Relaxed crystal structures

Ca7SnGe16O40 (C2), relaxed in HSE06:
{"group": "C2", "cell": {"a": 17.583, "b": 8.798, "c": 12.73, "beta": 131.49}, "sites": [["Ca", "2a", 0, 0, 0], ["Ca", "4c", 0.1217, 0.1558, 0.374], ["Ca", "4c", 0.1243, 0.6536, 0.8754], ["Ca", "4c", 0.2497, 0.0006, 0.7505], ["Sn", "2b", 0, 0.5147, 0.5], ["Ge", "2a", 0, 0.6428, 0], ["Ge", "2b", 0, 0.1397, 0.5], ["Ge", "4c", 0.0625, 0.3271, 0.9379], ["Ge", "4c", 0.064, 0.8299, 0.4367], ["Ge", "4c", 0.1252, 0.0112, 0.875], ["Ge", "4c", 0.1262, 0.5122, 0.3754], ["Ge", "4c", 0.1873, 0.3233, 0.8143], ["Ge", "4c", 0.1882, 0.8279, 0.3123], ["Ge", "4c", 0.2491, 0.1429, 0.2486], ["O", "2a", 0, 0.2601, 0], ["O", "2b", 0, 0.7587, 0.5], ["O", "4c", 0.0373, 0.6285, 0.3588], ["O", "4c", 0.0377, 0.1233, 0.8639], ["O", "4c", 0.0558, 0.2444, 0.6518], ["O", "4c", 0.0556, 0.7686, 0.1405], ["O", "4c", 0.0697, 0.8859, 0.7337], ["O", "4c", 0.0708, 0.3862, 0.235], ["O", "4c", 0.0881, 0.5302, 0.0134], ["O", "4c", 0.0898, 0.0255, 0.5167], ["O", "4c", 0.1242, 0.3935, 0.8745], ["O", "4c", 0.1258, 0.8964, 0.3744], ["O", "4c", 0.1614, 0.0297, 0.235], ["O", "4c", 0.164, 0.5311, 0.7424], ["O", "4c", 0.1791, 0.883, 0.0139], ["O", "4c", 0.1803, 0.3862, 0.5149], ["O", "4c", 0.1953, 0.2713, 0.1107], ["O", "4c", 0.1947, 0.7663, 0.6091], ["O", "4c", 0.2142, 0.6254, 0.3891], ["O", "4c", 0.2165, 0.1225, 0.8947], ["O", "4c", 0.2477, 0.2604, 0.7481]]}

Ca7HgGe16O40 (P1), relaxed in HSE06:
{"group": "P1", "cell": {"a": 8.77, "b": 9.72, "c": 10.478, "alpha": 98.61, "beta": 114.62, "gamma": 64.6}, "sites": [["Hg", "1a", 0.9507, 0.0693, 0.3145], ["Ca", "1a", 0.554, 0.6738, 0.437], ["Ca", "1a", 0.4448, 0.3245, 0.5623], ["Ca", "1a", 0.0552, 0.924, 0.6885], ["Ca", "1a", 0.9462, 0.5747, 0.8124], ["Ca", "1a", 0.555, 0.1748, 0.9368], ["Ca", "1a", 0.4467, 0.8243, 0.0629], ["Ca", "1a", 0.0536, 0.4239, 0.1871], ["Ge", "1a", 0, 0.0008, -0.0014], ["Ge", "1a", 0.2495, 0.6255, 0.125], ["Ge", "1a", 0.1896, 0.6874, 0.4358], ["Ge", "1a", 0.3106, 0.0612, 0.312], ["Ge", "1a", 0.5007, 0.2517, 0.2491], ["Ge", "1a", 0.753, 0.8734, 0.3767], ["Ge", "1a", 0.688, 0.9394, 0.684], ["Ge", "1a", 0.8108, 0.3107, 0.5649], ["Ge", "1a", -0.0007, 0.4999, 0.4997], ["Ge", "1a", 0.248, 0.1259, 0.6267], ["Ge", "1a", 0.1891, 0.1894, 0.9362], ["Ge", "1a", 0.3117, 0.5603, 0.815], ["Ge", "1a", 0.5005, 0.7496, 0.7498], ["Ge", "1a", 0.7492, 0.3755, 0.8743], ["Ge", "1a", 0.6878, 0.44, 0.1848], ["Ge", "1a", 0.8122, 0.8107, 0.065], ["O", "1a", 0.6973, 0.0643, 0.3124], ["O", "1a", 0.8076, 0.6855, 0.4384], ["O", "1a", 0.1456, 0.5244, 0.4173], ["O", "1a", 0.3601, 0.2218, 0.3348], ["O", "1a", 0.2408, 0.7142, 0.2999], ["O", "1a", 0.2478, 0.0379, 0.444], ["O", "1a", 0.005, 0.8457, 0.4527], ["O", "1a", 0.4987, 0.8985, 0.3052], ["O", "1a", 0.1041, 0.1037, 0.1641], ["O", "1a", 0.3995, 0.6495, 0.5801], ["O", "1a", 0.1898, 0.3135, 0.5621], ["O", "1a", 0.3095, 0.9346, 0.6857], ["O", "1a", 0.6444, 0.7763, 0.666], ["O", "1a", 0.8552, 0.4734, 0.5831], ["O", "1a", 0.7395, 0.967, 0.5483], ["O", "1a", 0.7543, 0.2878, 0.6991], ["O", "1a", 0.5001, 0.1019, 0.6919], ["O", "1a", 1.0001, 0.1463, 0.564], ["O", "1a", 0.603, 0.3491, 0.4186], ["O", "1a", 0.8974, 0.901, 0.8288], ["O", "1a", 0.6919, 0.5651, 0.8131], ["O", "1a", 0.8082, 0.1855, 0.9351], ["O", "1a", 0.145, 0.0261, 0.9153], ["O", "1a", 0.3556, 0.7235, 0.8328], ["O", "1a", 0.2448, 0.2144, 0.802], ["O", "1a", 0.258, 0.5364, 0.9506], ["O", "1a", 0.0022, 0.3526, 0.9441], ["O", "1a", 0.4971, 0.3975, 0.8048], ["O", "1a", 0.1024, 0.5975, 0.6704], ["O", "1a", 0.3984, 0.1497, 0.0819], ["O", "1a", 0.1911, 0.8159, 0.0635], ["O", "1a", 0.3072, 0.4361, 0.1874], ["O", "1a", 0.636, 0.2809, 0.1612], ["O", "1a", 0.8537, 0.9748, 0.0797], ["O", "1a", 0.7407, 0.4652, 0.0489], ["O", "1a", 0.7609, 0.7853, 0.2017], ["O", "1a", 0.5016, 0.6034, 0.195], ["O", "1a", 0.9974, 0.6479, 0.0544], ["O", "1a", 0.6022, 0.8489, 0.9204], ["O", "1a", 0.896, 0.4053, 0.3291]]}

Ca7BeGe16O40 (P1), relaxed in HSE06:
{"group": "P1", "cell": {"a": 8.778, "b": 9.634, "c": 10.453, "alpha": 98.95, "beta": 114.76, "gamma": 64.84}, "sites": [["Be", "1a", 0.9122, 0.0403, 0.4131], ["Ca", "1a", 0.5538, 0.6714, 0.4373], ["Ca", "1a", 0.4435, 0.3309, 0.5618], ["Ca", "1a", 0.0624, 0.909, 0.7022], ["Ca", "1a", 0.9446, 0.5792, 0.8145], ["Ca", "1a", 0.559, 0.1702, 0.9394], ["Ca", "1a", 0.4439, 0.8281, 0.0627], ["Ca", "1a", 0.0544, 0.418, 0.1867], ["Ge", "1a", 0.0012, 0.004, 0.0086], ["Ge", "1a", 0.2493, 0.6261, 0.1254], ["Ge", "1a", 0.1884, 0.6957, 0.4342], ["Ge", "1a", 0.3046, 0.0635, 0.3154], ["Ge", "1a", 0.4995, 0.2555, 0.2476], ["Ge", "1a", 0.7381, 0.8738, 0.3733], ["Ge", "1a", 0.6892, 0.9392, 0.6858], ["Ge", "1a", 0.8084, 0.3116, 0.5612], ["Ge", "1a", 0.0001, 0.5, 0.4985], ["Ge", "1a", 0.2575, 0.1195, 0.6217], ["Ge", "1a", 0.1895, 0.1884, 0.9347], ["Ge", "1a", 0.315, 0.5561, 0.8167], ["Ge", "1a", 0.5008, 0.7503, 0.7519], ["Ge", "1a", 0.7521, 0.374, 0.875], ["Ge", "1a", 0.6883, 0.4387, 0.1847], ["Ge", "1a", 0.8139, 0.8149, 0.0682], ["O", "1a", 0.7094, 0.0677, 0.3246], ["O", "1a", 0.8082, 0.6877, 0.4426], ["O", "1a", 0.1382, 0.5343, 0.4149], ["O", "1a", 0.368, 0.2198, 0.3385], ["O", "1a", 0.2456, 0.7162, 0.3012], ["O", "1a", 0.27, 0.0242, 0.4546], ["O", "1a", 0.0025, 0.862, 0.448], ["O", "1a", 0.4944, 0.9008, 0.3036], ["O", "1a", 0.1105, 0.1131, 0.1601], ["O", "1a", 0.3952, 0.6503, 0.5818], ["O", "1a", 0.1903, 0.3115, 0.5576], ["O", "1a", 0.304, 0.9352, 0.6883], ["O", "1a", 0.64, 0.7769, 0.6647], ["O", "1a", 0.8631, 0.4702, 0.5862], ["O", "1a", 0.7441, 0.965, 0.5507], ["O", "1a", 0.76, 0.2818, 0.697], ["O", "1a", 0.5039, 0.1026, 0.6959], ["O", "1a", 0.9814, 0.1421, 0.5351], ["O", "1a", 0.5979, 0.3594, 0.4168], ["O", "1a", 0.8978, 0.8951, 0.8313], ["O", "1a", 0.6913, 0.5634, 0.8104], ["O", "1a", 0.8082, 0.1843, 0.933], ["O", "1a", 0.1435, 0.025, 0.9152], ["O", "1a", 0.3609, 0.7204, 0.8376], ["O", "1a", 0.2358, 0.2139, 0.7942], ["O", "1a", 0.2557, 0.5348, 0.9497], ["O", "1a", 0.0035, 0.3532, 0.9427], ["O", "1a", 0.4988, 0.3946, 0.8039], ["O", "1a", 0.1056, 0.6007, 0.6696], ["O", "1a", 0.4017, 0.1473, 0.0811], ["O", "1a", 0.1912, 0.8167, 0.0645], ["O", "1a", 0.3032, 0.4373, 0.1871], ["O", "1a", 0.6281, 0.2837, 0.1583], ["O", "1a", 0.8552, 0.9786, 0.084], ["O", "1a", 0.7416, 0.4645, 0.0488], ["O", "1a", 0.7556, 0.7908, 0.2025], ["O", "1a", 0.5017, 0.6041, 0.1939], ["O", "1a", 0.9967, 0.6489, 0.0581], ["O", "1a", 0.6037, 0.8502, 0.9216], ["O", "1a", 0.8945, 0.4105, 0.3286]]}

Ca7CdGe16O40 (P1), relaxed in HSE06:
{"group": "P1", "cell": {"a": 8.772, "b": 9.698, "c": 10.463, "alpha": 98.73, "beta": 114.64, "gamma": 64.54}, "sites": [["Cd", "1a", 0.9472, 0.07, 0.3134], ["Ca", "1a", 0.5542, 0.6741, 0.4372], ["Ca", "1a", 0.4458, 0.3248, 0.5624], ["Ca", "1a", 0.0542, 0.9245, 0.6883], ["Ca", "1a", 0.9463, 0.575, 0.8126], ["Ca", "1a", 0.5534, 0.1745, 0.9367], ["Ca", "1a", 0.4466, 0.8249, 0.063], ["Ca", "1a", 0.0536, 0.4245, 0.1875], ["Ge", "1a", -0.0001, 0.0007, 0.0006], ["Ge", "1a", 0.2503, 0.6249, 0.1251], ["Ge", "1a", 0.189, 0.6891, 0.4354], ["Ge", "1a", 0.3095, 0.0608, 0.3138], ["Ge", "1a", 0.5007, 0.2504, 0.2498], ["Ge", "1a", 0.751, 0.8749, 0.376], ["Ge", "1a", 0.6879, 0.9397, 0.685], ["Ge", "1a", 0.8111, 0.3105, 0.5639], ["Ge", "1a", -0.0003, 0.5003, 0.4997], ["Ge", "1a", 0.2475, 0.1253, 0.624], ["Ge", "1a", 0.1881, 0.1896, 0.9353], ["Ge", "1a", 0.3123, 0.5604, 0.815], ["Ge", "1a", 0.5003, 0.7501, 0.75], ["Ge", "1a", 0.7498, 0.375, 0.8747], ["Ge", "1a", 0.6886, 0.4392, 0.1851], ["Ge", "1a", 0.8127, 0.8107, 0.066], ["O", "1a", 0.6945, 0.0645, 0.3128], ["O", "1a", 0.8083, 0.6865, 0.4389], ["O", "1a", 0.1448, 0.526, 0.4169], ["O", "1a", 0.3573, 0.2224, 0.3341], ["O", "1a", 0.2418, 0.7144, 0.2998], ["O", "1a", 0.2506, 0.035, 0.4463], ["O", "1a", 0.0034, 0.8509, 0.4478], ["O", "1a", 0.4974, 0.8983, 0.3052], ["O", "1a", 0.1003, 0.1026, 0.1681], ["O", "1a", 0.3985, 0.6501, 0.5804], ["O", "1a", 0.1908, 0.3142, 0.5618], ["O", "1a", 0.3083, 0.9355, 0.6873], ["O", "1a", 0.6435, 0.7765, 0.6658], ["O", "1a", 0.8558, 0.4735, 0.5832], ["O", "1a", 0.7405, 0.9669, 0.5497], ["O", "1a", 0.7592, 0.2845, 0.7], ["O", "1a", 0.5, 0.1024, 0.6929], ["O", "1a", 0.9968, 0.1467, 0.5542], ["O", "1a", 0.6012, 0.3504, 0.4193], ["O", "1a", 0.8967, 0.9001, 0.8309], ["O", "1a", 0.6918, 0.5648, 0.8127], ["O", "1a", 0.8073, 0.185, 0.936], ["O", "1a", 0.144, 0.0262, 0.9165], ["O", "1a", 0.3565, 0.7238, 0.8339], ["O", "1a", 0.2396, 0.216, 0.7991], ["O", "1a", 0.2596, 0.5345, 0.9506], ["O", "1a", 0.002, 0.3526, 0.9455], ["O", "1a", 0.4976, 0.3972, 0.804], ["O", "1a", 0.1025, 0.5994, 0.6702], ["O", "1a", 0.3983, 0.1496, 0.0803], ["O", "1a", 0.1916, 0.8152, 0.0632], ["O", "1a", 0.308, 0.435, 0.1868], ["O", "1a", 0.643, 0.2768, 0.1653], ["O", "1a", 0.8573, 0.9743, 0.086], ["O", "1a", 0.7401, 0.4656, 0.0489], ["O", "1a", 0.76, 0.7841, 0.2014], ["O", "1a", 0.5022, 0.6026, 0.1953], ["O", "1a", 0.998, 0.6476, 0.0548], ["O", "1a", 0.6032, 0.8506, 0.9204], ["O", "1a", 0.8971, 0.4041, 0.3295]]}

BaCa7Ge16O40 (C2), relaxed in HSE06:
{"group": "C2", "cell": {"a": 17.58, "b": 8.836, "c": 12.742, "beta": 131.32}, "sites": [["Ba", "2a", 0, 0, 0], ["Ca", "2b", 0, 0.5121, 0.5], ["Ca", "4c", 0.1224, 0.6675, 0.874], ["Ca", "4c", 0.1232, 0.165, 0.3735], ["Ca", "4c", 0.2499, 0.5126, 0.2506], ["Ge", "2a", 0, 0.6413, 0], ["Ge", "2b", 0, 0.156, 0.5], ["Ge", "4c", 0.0619, 0.8398, 0.4376], ["Ge", "4c", 0.064, 0.3404, 0.9375], ["Ge", "4c", 0.1244, 0.5236, 0.374], ["Ge", "4c", 0.1268, 0.0265, 0.8745], ["Ge", "4c", 0.1882, 0.341, 0.812], ["Ge", "4c", 0.1916, 0.8348, 0.3207], ["Ge", "4c", 0.2474, 0.6555, 0.7459], ["O", "2a", 0, 0.2815, 0], ["O", "2b", 0, 0.7723, 0.5], ["O", "4c", 0.0374, 0.1449, 0.8533], ["O", "4c", 0.0379, 0.6357, 0.3647], ["O", "4c", 0.0561, 0.2815, 0.6402], ["O", "4c", 0.0567, 0.7531, 0.1493], ["O", "4c", 0.0689, 0.4011, 0.2328], ["O", "4c", 0.0721, 0.8985, 0.7359], ["O", "4c", 0.0872, 0.0427, 0.5118], ["O", "4c", 0.0921, 0.5374, 0.0167], ["O", "4c", 0.1223, 0.9036, 0.3717], ["O", "4c", 0.1283, 0.4085, 0.8775], ["O", "4c", 0.1604, 0.5417, 0.7337], ["O", "4c", 0.1713, 0.0421, 0.2548], ["O", "4c", 0.1771, 0.3914, 0.5094], ["O", "4c", 0.1775, 0.903, 0.0151], ["O", "4c", 0.194, 0.7864, 0.6104], ["O", "4c", 0.195, 0.2747, 0.1096], ["O", "4c", 0.2155, 0.1389, 0.8893], ["O", "4c", 0.217, 0.6342, 0.3962], ["O", "4c", 0.2484, 0.7729, 0.2494]]}

Ca7ZnGe16O40 (P1), relaxed in HSE06:
{"group": "P1", "cell": {"a": 8.764, "b": 9.588, "c": 10.412, "alpha": 98.75, "beta": 114.79, "gamma": 65.51}, "sites": [["Zn", "1a", 0.9503, 0.046, 0.3357], ["Ca", "1a", 0.5617, 0.6606, 0.4374], ["Ca", "1a", 0.4408, 0.3326, 0.5625], ["Ca", "1a", 0.0615, 0.9104, 0.6901], ["Ca", "1a", 0.9422, 0.584, 0.8145], ["Ca", "1a", 0.5569, 0.1636, 0.9366], ["Ca", "1a", 0.4415, 0.8351, 0.0643], ["Ca", "1a", 0.0575, 0.4127, 0.1869], ["Ge", "1a", 0.0016, 0.0025, 0.0041], ["Ge", "1a", 0.251, 0.6244, 0.1261], ["Ge", "1a", 0.1911, 0.6876, 0.4346], ["Ge", "1a", 0.3038, 0.0605, 0.3122], ["Ge", "1a", 0.5019, 0.2502, 0.2492], ["Ge", "1a", 0.7477, 0.8754, 0.3772], ["Ge", "1a", 0.6863, 0.9408, 0.6841], ["Ge", "1a", 0.8119, 0.3075, 0.5648], ["Ge", "1a", -0.0011, 0.4998, 0.4992], ["Ge", "1a", 0.2415, 0.1252, 0.6209], ["Ge", "1a", 0.1863, 0.189, 0.9343], ["Ge", "1a", 0.3155, 0.5581, 0.8176], ["Ge", "1a", 0.5022, 0.7494, 0.7506], ["Ge", "1a", 0.75, 0.3737, 0.875], ["Ge", "1a", 0.687, 0.4384, 0.1834], ["Ge", "1a", 0.8169, 0.8134, 0.0722], ["O", "1a", 0.7025, 0.0659, 0.316], ["O", "1a", 0.8097, 0.6862, 0.4416], ["O", "1a", 0.1389, 0.5262, 0.4119], ["O", "1a", 0.3679, 0.2173, 0.3418], ["O", "1a", 0.2524, 0.7111, 0.3036], ["O", "1a", 0.2123, 0.0441, 0.4282], ["O", "1a", 0.0054, 0.8514, 0.442], ["O", "1a", 0.4967, 0.898, 0.3142], ["O", "1a", 0.1132, 0.1135, 0.1531], ["O", "1a", 0.3975, 0.6426, 0.5837], ["O", "1a", 0.1888, 0.3147, 0.5614], ["O", "1a", 0.3082, 0.9314, 0.682], ["O", "1a", 0.6377, 0.7767, 0.6601], ["O", "1a", 0.8634, 0.4703, 0.5894], ["O", "1a", 0.7521, 0.9638, 0.5545], ["O", "1a", 0.7509, 0.2865, 0.6976], ["O", "1a", 0.4934, 0.102, 0.6806], ["O", "1a", 0.9935, 0.142, 0.5551], ["O", "1a", 0.6032, 0.3556, 0.4172], ["O", "1a", 0.8898, 0.8956, 0.8368], ["O", "1a", 0.6923, 0.5665, 0.8148], ["O", "1a", 0.8054, 0.1813, 0.934], ["O", "1a", 0.1358, 0.0257, 0.9069], ["O", "1a", 0.3652, 0.7222, 0.8405], ["O", "1a", 0.2455, 0.2107, 0.7998], ["O", "1a", 0.252, 0.5371, 0.9489], ["O", "1a", 0.0013, 0.3534, 0.94], ["O", "1a", 0.4979, 0.3945, 0.808], ["O", "1a", 0.1072, 0.6041, 0.669], ["O", "1a", 0.3975, 0.1431, 0.0815], ["O", "1a", 0.1917, 0.8172, 0.065], ["O", "1a", 0.3068, 0.4327, 0.1869], ["O", "1a", 0.631, 0.2793, 0.1571], ["O", "1a", 0.8771, 0.9744, 0.1092], ["O", "1a", 0.7473, 0.4612, 0.0505], ["O", "1a", 0.7502, 0.7885, 0.2007], ["O", "1a", 0.5021, 0.6034, 0.191], ["O", "1a", 0.9982, 0.6483, 0.0614], ["O", "1a", 0.6097, 0.8596, 0.9206], ["O", "1a", 0.8921, 0.404, 0.3309]]}

SrCa7Ge16O40 (C2), relaxed in HSE06:
{"group": "C2", "cell": {"a": 17.536, "b": 8.804, "c": 12.727, "beta": 131.41}, "sites": [["Sr", "2a", 0, 0, 0], ["Ca", "2b", 0, 0.506, 0.5], ["Ca", "4c", 0.1242, 0.1603, 0.3743], ["Ca", "4c", 0.124, 0.6616, 0.8746], ["Ca", "4c", 0.2499, 0.0059, 0.7497], ["Ge", "2a", 0, 0.6429, 0], ["Ge", "2b", 0, 0.1494, 0.5], ["Ge", "4c", 0.0622, 0.8337, 0.4375], ["Ge", "4c", 0.0631, 0.3342, 0.9375], ["Ge", "4c", 0.1248, 0.518, 0.3748], ["Ge", "4c", 0.1257, 0.0196, 0.8748], ["Ge", "4c", 0.1879, 0.3343, 0.8122], ["Ge", "4c", 0.1892, 0.8312, 0.316], ["Ge", "4c", 0.2489, 0.6489, 0.7481], ["O", "2a", 0, 0.2708, 0], ["O", "2b", 0, 0.7661, 0.5], ["O", "4c", 0.0364, 0.135, 0.8569], ["O", "4c", 0.0368, 0.6307, 0.3622], ["O", "4c", 0.0547, 0.2748, 0.6404], ["O", "4c", 0.0554, 0.7625, 0.1445], ["O", "4c", 0.0701, 0.3942, 0.2338], ["O", "4c", 0.0718, 0.8928, 0.7354], ["O", "4c", 0.0882, 0.0362, 0.5135], ["O", "4c", 0.0903, 0.5341, 0.0155], ["O", "4c", 0.1239, 0.8996, 0.3737], ["O", "4c", 0.1269, 0.402, 0.8766], ["O", "4c", 0.1607, 0.5357, 0.7345], ["O", "4c", 0.1656, 0.0355, 0.2441], ["O", "4c", 0.178, 0.3894, 0.5128], ["O", "4c", 0.1776, 0.8953, 0.0156], ["O", "4c", 0.1953, 0.7769, 0.6099], ["O", "4c", 0.1957, 0.2717, 0.1097], ["O", "4c", 0.2147, 0.1322, 0.8898], ["O", "4c", 0.2153, 0.6298, 0.3927], ["O", "4c", 0.2496, 0.7659, 0.2501]]}

Ca7MgGe16O40 (P1), relaxed in HSE06:
{"group": "P1", "cell": {"a": 8.772, "b": 9.583, "c": 10.409, "alpha": 98.8, "beta": 114.82, "gamma": 65.39}, "sites": [["Mg", "1a", 0.944, 0.0536, 0.3343], ["Ca", "1a", 0.5611, 0.6615, 0.4375], ["Ca", "1a", 0.4413, 0.3333, 0.5627], ["Ca", "1a", 0.0605, 0.9113, 0.6895], ["Ca", "1a", 0.9421, 0.584, 0.8147], ["Ca", "1a", 0.5553, 0.1646, 0.9364], ["Ca", "1a", 0.4414, 0.8351, 0.0643], ["Ca", "1a", 0.0575, 0.4136, 0.1872], ["Ge", "1a", 0.0011, 0.0021, 0.0048], ["Ge", "1a", 0.2511, 0.6242, 0.126], ["Ge", "1a", 0.1894, 0.6898, 0.4341], ["Ge", "1a", 0.3049, 0.0603, 0.3137], ["Ge", "1a", 0.5013, 0.2495, 0.25], ["Ge", "1a", 0.747, 0.8759, 0.3766], ["Ge", "1a", 0.6863, 0.9409, 0.6848], ["Ge", "1a", 0.8118, 0.308, 0.5646], ["Ge", "1a", -0.0007, 0.5003, 0.4994], ["Ge", "1a", 0.2422, 0.125, 0.6194], ["Ge", "1a", 0.1854, 0.1892, 0.9334], ["Ge", "1a", 0.3152, 0.5586, 0.8174], ["Ge", "1a", 0.5014, 0.75, 0.7506], ["Ge", "1a", 0.7502, 0.3735, 0.8753], ["Ge", "1a", 0.6878, 0.438, 0.1839], ["Ge", "1a", 0.8166, 0.8132, 0.072], ["O", "1a", 0.6987, 0.066, 0.3161], ["O", "1a", 0.8096, 0.6863, 0.4412], ["O", "1a", 0.1382, 0.5278, 0.4118], ["O", "1a", 0.3657, 0.2187, 0.3413], ["O", "1a", 0.2525, 0.711, 0.3033], ["O", "1a", 0.218, 0.0426, 0.4314], ["O", "1a", 0.0034, 0.8551, 0.4388], ["O", "1a", 0.4965, 0.8975, 0.3135], ["O", "1a", 0.1107, 0.1125, 0.1562], ["O", "1a", 0.3959, 0.6441, 0.5836], ["O", "1a", 0.1897, 0.3157, 0.5618], ["O", "1a", 0.3071, 0.9326, 0.6831], ["O", "1a", 0.637, 0.7771, 0.6603], ["O", "1a", 0.8634, 0.4707, 0.5894], ["O", "1a", 0.7518, 0.9636, 0.5549], ["O", "1a", 0.7538, 0.2847, 0.6984], ["O", "1a", 0.4942, 0.1026, 0.6826], ["O", "1a", 0.9907, 0.1437, 0.5482], ["O", "1a", 0.6019, 0.3565, 0.4181], ["O", "1a", 0.8901, 0.8951, 0.8374], ["O", "1a", 0.6918, 0.5662, 0.8142], ["O", "1a", 0.8048, 0.1813, 0.9347], ["O", "1a", 0.1352, 0.0259, 0.9079], ["O", "1a", 0.3649, 0.7226, 0.8408], ["O", "1a", 0.242, 0.2119, 0.7979], ["O", "1a", 0.2531, 0.5358, 0.949], ["O", "1a", 0.001, 0.3534, 0.941], ["O", "1a", 0.498, 0.3948, 0.8077], ["O", "1a", 0.1066, 0.6055, 0.669], ["O", "1a", 0.3967, 0.1438, 0.0804], ["O", "1a", 0.1919, 0.8166, 0.0647], ["O", "1a", 0.3075, 0.4321, 0.1862], ["O", "1a", 0.6389, 0.2752, 0.1623], ["O", "1a", 0.8771, 0.9737, 0.1101], ["O", "1a", 0.7468, 0.4615, 0.0506], ["O", "1a", 0.75, 0.7876, 0.2002], ["O", "1a", 0.5023, 0.6025, 0.1913], ["O", "1a", 0.9984, 0.6479, 0.0612], ["O", "1a", 0.6093, 0.8597, 0.9203], ["O", "1a", 0.8935, 0.4027, 0.3314]]}
